Relaxed structures: amorphous Fe38Co29B22Ta11

A learned potential made each cell by melting and quenching, and DFT then relaxed it at 0 K.

A cell of the glass, with its volume free (22 B, 29 Co, 38 Fe and 11 Ta atoms), relaxed in r2SCAN:
100
Lattice="10.2684 0 0 0 10.2684 0 0 0 10.2684" pbc="T T T"
Fe 6.522 3.602 0.089
Fe 7.761 10.097 0.116
Co 8.198 6.032 0.19
B 3.491 1.691 0.291
Fe 1.693 2.782 0.253
Fe 10.078 0.951 0.406
Ta 1.787 7.609 0.731
B 8.869 4.254 0.783
Co 4.213 8.628 0.762
B 5.851 9.749 0.8
Co 3.765 6.137 0.943
Fe 2.277 0.18 1.019
Co 4.144 3.595 0.974
Co 6.728 7.899 1.068
Fe 9.119 8.175 1.089
Fe 8.069 2.389 1.378
Co 5.904 5.675 1.392
Co 10.203 5.959 1.599
B 7.452 4.474 1.741
Fe 1.967 4.751 1.715
Fe 4.567 0.829 1.758
Co 0.121 3.302 1.83
B 8.834 10.111 1.85
B 1.04 1.487 2.143
Fe 6.922 0.561 2.307
Fe 0.54 9.569 2.449
Fe 2.905 2.468 2.545
B 4.04 7.366 2.521
Co 8.056 6.13 2.782
Co 9.498 1.248 3.045
Fe 5.373 9.046 3.006
Co 2.988 9.137 3.004
Ta 5.782 3.299 3.121
Fe 2.036 6.704 3.06
Fe 3.968 5.181 3.173
Co 9.883 7.669 3.225
Fe 8.654 3.87 3.371
B 7.729 2.107 3.523
Fe 7.794 8.843 3.555
Co 0.087 5.485 3.924
Ta 6.038 6.715 3.904
Co 4.406 0.921 4.097
Fe 0.87 3.199 4.06
Ta 1.767 0.841 4.346
B 7.404 4.969 4.626
Fe 3.804 7.417 4.705
Fe 6.77 0.761 4.762
B 9.001 2.118 4.818
Co 3.462 3.045 4.815
Ta 1.269 8.132 5.015
B 9.183 8.557 5.006
B 3.239 9.579 5.213
Co 9.607 0.106 5.264
Co 7.173 3.108 5.341
Ta 2.187 5.272 5.272
Fe 8.569 6.707 5.289
Co 5.147 4.772 5.42
B 5.292 2.466 5.497
Co 5.363 9.319 5.454
B 0.119 1.864 5.943
Ta 9.505 4.112 6.014
B 0.24 6.288 6.193
Fe 7.578 9.262 6.447
Fe 1.83 2.708 6.504
Fe 5.713 7.287 6.529
B 3.801 6.426 6.625
Fe 7.177 5.321 6.665
Ta 3.817 1.056 6.766
Fe 8.401 1.663 6.839
Co 9.75 8.269 6.914
Co 3.521 8.493 6.91
Ta 1.371 10.04 6.983
Fe 6.178 1.178 7.134
B 7.653 7.339 7.235
Fe 3.468 4.375 7.304
B 5.17 5.54 7.443
Co 0.983 4.779 7.554
Co 5.933 3.484 7.653
Fe 9.202 6.164 7.958
Ta 1.558 7.101 8.014
Co 9.416 0.116 8.217
B 7.429 0.044 8.301
Fe 0.039 2.473 8.263
B 1.935 3.325 8.493
Fe 8.344 4.085 8.609
Ta 5.716 8.886 8.706
Co 6.613 6.309 8.797
Co 1.875 1.127 8.939
Co 3.799 2.667 8.899
Fe 4.031 6.997 8.859
Fe 8.36 8.227 9.02
Fe 3.007 9.311 9.079
Fe 7.904 1.881 9.227
Fe 4.875 4.849 9.415
Fe 0.495 9.131 9.52
Co 2.542 4.987 9.551
Fe 5.541 1.178 9.668
Co 0.203 4.816 9.831
B 10.076 6.951 9.8
B 9.584 2.931 10.157

A cell of the glass, with its volume free (22 B, 29 Co, 38 Fe and 11 Ta atoms), relaxed in r2SCAN:
100
Lattice="10.2647 0 0 0 10.2647 0 0 0 10.2647" pbc="T T T"
B 3.317 3.749 0.197
Fe 5.731 6.594 0.211
Fe 0.161 2.848 0.284
B 3.68 7.694 0.465
Co 2.304 2.09 0.568
B 0.037 5.838 0.77
Ta 8.831 9.177 0.793
Fe 1.608 7.315 0.947
Fe 5.19 9.613 0.856
Co 0.431 0.471 1.003
Fe 8.439 1.959 0.958
Fe 8.003 6.578 0.979
Co 7.174 4.314 1.133
B 4.068 1.07 1.254
Co 4.692 4.699 1.38
B 6.733 8.265 1.561
Co 6.064 1.58 1.717
B 3.528 6.409 1.78
Fe 9.508 4.364 1.932
Ta 1.886 4.654 2.046
Co 3.792 2.761 2.329
Fe 9.975 6.965 2.343
Co 3.461 8.356 2.36
Co 2.704 0.443 2.492
Co 5.762 6.731 2.563
Fe 8.005 0.34 2.91
Ta 0.704 2.039 2.89
Co 7.999 2.739 3.08
Fe 5.914 3.944 3.125
Ta 0.565 9.28 3.064
Fe 8.028 8.223 3.204
Fe 5.418 9.393 3.3
Ta 7.964 5.684 3.537
B 0.205 5.482 3.616
Co 1.955 6.793 3.586
Fe 3.937 5.162 3.707
B 4.558 7.365 4.04
B 3.801 0.666 4.182
Co 5.555 1.755 4.167
Fe 9.66 3.746 4.316
B 6.319 7.665 4.341
B 1.96 0.626 4.353
B 7.439 1.506 4.617
Co 3.214 2.829 4.56
Fe 3.071 8.915 4.672
B 9.137 9.23 4.757
Co 9.295 1.065 4.931
Fe 10.144 7.236 4.859
B 5.043 3.736 5.033
Fe 7.158 3.479 5.135
B 3.392 6.589 5.073
Fe 7.11 9.79 5.068
Fe 5.913 5.716 5.206
Ta 1.466 4.745 5.432
Fe 0.971 2.107 5.599
Co 0.9 9.443 5.564
Fe 7.842 7.647 5.684
Co 5.01 0.054 5.778
Fe 8.597 5.51 5.985
Co 2.92 0.865 6.085
Co 3.808 4.836 6.237
Ta 5.026 7.898 6.316
Co 2.067 7.082 6.415
Co 9.113 3.313 6.478
Fe 4.789 2.452 6.69
B 2.685 2.906 6.666
Fe 7.203 1.429 6.808
Fe 8.968 9.802 6.852
B 9.453 1.532 7.03
Fe 6.51 4.114 7.24
Fe 10.162 7.879 7.222
Fe 2.739 9.153 7.4
Fe 0.886 0.459 7.476
Co 6.844 9.198 7.516
Co 0.114 5.561 7.6
B 2.196 5.335 7.747
B 8.542 4.609 7.857
Co 4.974 5.877 7.989
Ta 0.788 3.11 8.094
Ta 7.428 6.672 8.157
Ta 4.924 0.251 8.255
Co 2.804 1.505 8.378
B 6.076 2.364 8.45
Co 3.375 3.844 8.429
B 8.62 8.793 8.687
Co 8.067 2.831 8.779
Fe 2.014 7.316 8.822
Fe 4.52 8.055 8.897
Fe 9.204 0.8 9.029
Fe 0.453 9.196 9.213
B 1.057 1.124 9.459
Fe 5.708 4.191 9.539
Co 9.809 7.099 9.592
Fe 1.31 4.974 9.747
Fe 6.905 0.868 9.758
Fe 8.996 4.715 9.815
Co 6.768 8.609 9.77
Fe 3.49 5.778 9.931
Co 4.609 2.115 9.97
Ta 2.714 9.79 10.223

A cell of the glass, with its volume free (22 B, 29 Co, 38 Fe and 11 Ta atoms), relaxed in r2SCAN:
100
Lattice="10.2517 0 0 0 10.2517 0 0 0 10.2517" pbc="T T T"
B 8.176 0.968 0.114
Fe 0.203 4.759 0.072
B 2.355 4.982 0.123
Fe 3.53 1.254 0.152
Fe 9.069 6.897 0.172
Ta 1.473 7.227 0.311
Ta 3.951 8.725 0.577
B 1.075 1.242 0.672
B 7.395 2.464 0.695
Co 7.914 9.181 0.758
Co 2.187 3.146 0.916
Ta 5.159 3.154 1.047
Fe 9.454 2.672 1.124
Ta 6.458 6.056 1.325
B 9.999 8.462 1.491
Fe 9.536 0.37 1.751
Fe 8.941 5.232 1.898
Co 7.044 1.027 2.044
Co 2.992 5.456 1.988
Ta 1.767 9.675 1.98
Co 4.672 0.458 2.101
Fe 6.123 8.724 2.145
B 3.254 1.818 2.226
B 4.476 6.95 2.321
Fe 0.873 4.451 2.43
B 2.73 7.478 2.365
Co 7.356 3.535 2.457
Fe 8.381 7.556 2.513
Fe 0.995 1.908 2.792
Fe 0.625 6.921 2.76
B 9.363 3.396 2.982
B 7.887 9.702 2.982
Fe 5.137 4.925 3.175
Fe 4.024 8.81 3.348
Fe 5.257 2.314 3.539
Fe 9.806 9.187 3.658
Ta 2.944 3.497 3.759
B 9.71 5.093 3.828
Fe 8.646 1.446 3.886
Fe 7.601 5.646 3.93
Co 3.02 0.706 4.061
B 6.506 3.869 4.269
Fe 3.401 6.426 4.277
Co 5.634 7.234 4.281
Co 1.915 8.528 4.32
B 8.257 3.486 4.399
Ta 6.058 0.086 4.463
Co 7.563 8.312 4.495
Co 0.17 3.231 4.637
Co 1.298 5.471 4.763
Co 9.603 6.959 4.841
Fe 0.525 0.646 4.992
B 4.965 3.579 5.147
Fe 5.748 5.349 5.701
Co 4.306 8.985 5.731
Fe 4.245 1.718 5.787
Co 6.907 2.578 5.762
Fe 9.045 4.774 5.799
Co 8.271 0.052 5.864
Fe 1.824 2.406 6.004
Fe 0.26 8.642 6.007
B 4.443 6.951 6.204
B 8.513 8.337 6.19
Fe 2.382 7.318 6.258
B 0.65 4.094 6.43
Co 7.664 6.452 6.382
Ta 3.179 4.569 6.472
Ta 2.408 10.06 6.7
Ta 9.264 2.288 6.838
Co 0.649 6.004 7.035
Ta 6.326 8.406 7.116
Fe 6.161 0.813 7.215
Fe 5.262 3.304 7.424
Fe 7.298 4.373 7.597
Co 10.166 10.22 7.592
B 1.159 1.597 7.848
Co 5.117 5.911 7.933
Fe 9.282 7.496 7.901
Co 3.193 1.936 7.988
Fe 3.723 7.927 8.236
Co 1.275 8.139 8.171
Co 9.372 4.888 8.331
Fe 1.357 3.715 8.381
Fe 2.422 5.926 8.527
Co 4.463 10.109 8.451
Co 7.971 10.193 8.548
Fe 7.143 2.354 8.864
Co 7.251 6.348 8.911
B 4.998 1.905 8.982
Fe 3.777 3.889 9.212
B 8.01 8.299 9.196
Fe 9.917 1.609 9.331
Co 1.955 10.102 9.367
B 1.751 1.982 9.5
B 5.826 4.764 9.481
Fe 6.064 8.243 9.707
Fe 9.973 9.315 9.818
Fe 6.011 0.505 10.191
Co 7.745 4.336 10.198
Co 4.203 6.119 10.226

A cell of the glass, with its volume free (22 B, 29 Co, 38 Fe and 11 Ta atoms), relaxed in r2SCAN:
100
Lattice="10.2551 0 0 0 10.2551 0 0 0 10.2551" pbc="T T T"
Fe 0.279 2.409 0.042
Co 8.064 1.903 0.112
Co 1.731 5.307 0.179
Fe 6.559 6.361 0.245
Co 8.804 6.809 0.197
Ta 1.346 10.147 0.184
Fe 7.879 9.274 0.48
Co 3.941 3.648 0.585
Fe 6.595 3.856 0.836
B 2.823 1.951 0.971
B 5.022 5.198 1.132
Co 3.605 10.242 1.165
B 8.048 5.256 1.457
Fe 9.118 3.38 1.732
Co 1.933 7.46 1.68
B 6.605 7.984 1.72
Fe 9.944 8.49 1.657
Fe 4.415 7.836 1.872
Fe 9.398 0.73 2.009
Ta 0.044 5.743 1.957
Fe 1.9 3.689 2.076
Fe 7.093 2.025 2.204
Co 3.349 5.614 2.178
Co 1.38 1.503 2.319
Ta 5.903 10.152 2.338
Fe 6.128 5.987 2.616
Co 5.142 3.875 2.821
Co 3.835 1.947 2.852
Co 7.983 9.023 2.933
Fe 1.416 9.522 2.988
Fe 8.212 6.822 3.102
B 8.612 2.364 3.559
B 3.306 4.168 3.616
Fe 7.781 4.372 3.55
Co 3.913 9.777 3.62
Co 0.011 3.58 3.768
Co 2.837 7.711 3.765
B 9.678 9.548 3.807
Fe 0.19 7.508 3.94
Co 5.92 8.049 3.929
B 2.342 0.834 4.048
Fe 1.629 5.376 4.127
Fe 0.129 1.254 4.344
Co 8.087 0.603 4.392
B 5.943 4.613 4.527
Fe 4.228 6.007 4.481
Ta 6.127 2.183 4.557
Fe 2.151 2.791 4.571
Fe 6.778 6.31 5.238
B 2.524 9.592 5.166
Co 6.022 10.01 5.225
Co 4.325 3.637 5.295
Ta 9.428 5.612 5.403
Fe 8.195 8.374 5.381
Co 0.619 9.326 5.43
Co 3.856 1.016 5.483
Fe 8.645 2.76 5.567
Fe 4.213 8.494 5.671
B 1.566 1.006 5.877
Ta 1.925 7.267 6.113
Fe 0.512 2.995 6.331
B 7.162 1.355 6.506
Fe 2.344 4.79 6.453
B 9.886 7.862 6.488
Ta 9.368 0.377 6.728
Ta 6.874 4.037 6.683
B 7.178 9.773 6.807
Fe 4.608 6.017 6.926
Co 6.175 7.995 6.895
Fe 2.825 2.443 7.042
B 4.419 4.016 7.192
B 9.199 4.351 7.33
Fe 2.578 10.026 7.344
Fe 5.223 2.225 7.515
Fe 5.055 10.204 7.555
Fe 7.471 6.203 7.889
Co 3.879 8.066 7.971
Co 0.88 1.339 8.148
Fe 8.85 2.495 8.121
Fe 0.753 8.77 8.146
Fe 8.285 8.535 8.181
Ta 10.03 6.333 8.272
Co 7.163 0.654 8.501
Co 0.813 3.933 8.48
Fe 2.219 6.434 8.481
B 5.574 6.769 8.611
Co 3.209 4.238 8.683
B 6.868 2.844 8.946
Co 5.631 4.559 8.891
Co 3.065 1.663 9.269
B 3.697 9.978 9.262
Fe 9.384 0.253 9.411
Fe 8.451 4.455 9.561
B 9.712 8.473 9.778
Fe 4.059 6.207 9.932
Ta 5.58 8.762 9.887
Co 2.831 8.26 10.009
B 2.102 3.313 10.141
Ta 5.347 1.511 10.221
B 0.804 7.398 10.201
